Relaxed structures: P63/mmc Cd(10-10) on P-6m2 WC(10-10)

1 cell of Cd(10-10) on 2 of WC(10-10), with [1-210] along [1-210]; the film is strained by +2.1% and −2.5% in the plane and +0.9% along its normal. The learned potential PET-MAD placed the film on the substrate, for up to three pairs of terminations. DFT then relaxed up to 6 Å on each side of the interface, with the rest of the substrate held and the rest of the film rigid, and the same atoms of each slab alone.

The interface (C10Cd10W10), relaxed in r2SCAN+rVV10:
30
Lattice="0 2.9049 0 -5.6658 0 0 0 0 38.4" pbc="T T F"
W -2.835 2.905 7.32
W -0.002 2.905 7.32
C -4.253 1.452 8.046
C -1.42 1.452 8.046
W -2.834 1.453 9.751
W -0.001 1.453 9.751
C -4.254 0 10.607
C -1.421 0 10.607
W -2.833 0 12.281
W 0 0 12.281
C -4.249 1.453 13.12
C -1.416 1.453 13.12
W -5.664 1.453 14.798
W -2.834 1.453 14.798
C -4.249 0 15.631
C -1.416 0 15.633
W -2.823 0.001 17.311
W -0.01 0.001 17.311
C -4.249 1.453 18.003
C -1.416 1.454 18.046
Cd -4.249 0.01 20.002
Cd -1.417 1.463 20.357
Cd -4.256 1.464 22.43
Cd -1.419 0.013 23.035
Cd -4.241 0.012 24.93
Cd -1.408 1.465 25.798
Cd -4.239 1.465 27.686
Cd -1.409 0.008 28.348
Cd -4.251 0.008 30.517
Cd -1.422 1.456 31.002

The strained slab of P63/mmc Cd(10-10) alone (Cd10), relaxed in r2SCAN+rVV10:
10
Lattice="0 2.9049 0 -5.6658 0 0 0 0 25.6" pbc="T T F"
Cd -4.291 0.025 7.195
Cd -1.449 1.475 7.681
Cd -4.24 1.479 9.85
Cd -1.408 0.026 10.467
Cd -4.242 0.028 12.371
Cd -1.409 1.48 13.24
Cd -4.239 1.48 15.128
Cd -1.41 0.023 15.789
Cd -4.251 0.023 17.959
Cd -1.423 1.471 18.444
